Relaxed structures: Hf4CoAg

Films of Hf4CoAg were cut with (110) or (101) faces. Each has the bulk's composition, and bare surfaces. The in-plane lattice was held at the bulk's, and all atoms relaxed.

The (110) surface of Hf4CoAg (P4/mmm), 8.9 Å film, spin-polarized, relaxed in PBEsol:
24
Lattice="11.1399 0 0 0 4.4615 0 0 0 19.6913" pbc="T T F"
Hf 1.487 0 6.549
Hf 9.653 0 6.549
Ag 5.57 0 6.619
Hf 3.696 2.231 6.601
Hf 7.444 2.231 6.601
Co 0 2.231 6.698
Co 0 0 8.58
Hf 3.57 0 8.696
Hf 7.57 0 8.696
Hf 1.557 2.231 8.703
Hf 9.583 2.231 8.703
Ag 5.57 2.231 8.775
Ag 5.57 0 10.916
Hf 1.557 0 10.988
Hf 9.583 0 10.988
Hf 3.57 2.231 10.995
Hf 7.57 2.231 10.995
Co 0 2.231 11.111
Co 0 0 12.993
Hf 3.696 0 13.091
Hf 7.444 0 13.091
Hf 1.487 2.231 13.143
Ag 5.57 2.231 13.073
Hf 9.653 2.231 13.143

The (101) surface of Hf4CoAg (P4/mmm), 9.1 Å film, spin-polarized, relaxed in PBEsol:
18
Lattice="11.578 0 0 0 3.1548 0 0 0 21.2628" pbc="T T F"
Hf 7.24 0 6.628
Hf 0.791 1.577 6.766
Ag 4.801 1.577 7.434
Co 10.926 0 7.928
Hf 8.869 1.577 8.545
Hf 2.562 0 8.609
Hf 6.349 0 9.443
Hf 0.251 1.577 9.755
Co 9.858 0 10.631
Ag 4.069 1.577 10.631
Hf 7.886 1.577 11.508
Hf 1.788 0 11.82
Hf 5.576 0 12.654
Hf 10.846 1.577 12.718
Co 8.789 0 13.335
Ag 3.336 1.577 13.829
Hf 7.346 1.577 14.497
Hf 0.897 0 14.635

The (101) surface of Hf4CoAg (P4/mmm), 9.1 Å film, spin-polarized, relaxed in r2SCAN (doubtful):
18
Lattice="11.8008 0 0 0 3.1772 0 0 0 21.2628" pbc="T T F"
Hf 7.384 0 6.619
Hf 0.927 1.589 6.7
Ag 4.911 1.589 7.446
Co 11.113 0 7.806
Hf 2.626 0 8.592
Hf 9.015 1.589 8.561
Hf 6.483 0 9.475
Hf 0.25 1.589 9.682
Co 10.047 0 10.631
Ag 4.147 1.589 10.631
Hf 8.044 1.589 11.58
Hf 1.811 0 11.788
Hf 5.668 0 12.671
Hf 11.079 1.589 12.702
Co 8.981 0 13.457
Ag 3.382 1.589 13.817
Hf 0.91 0 14.643
Hf 7.367 1.589 14.563
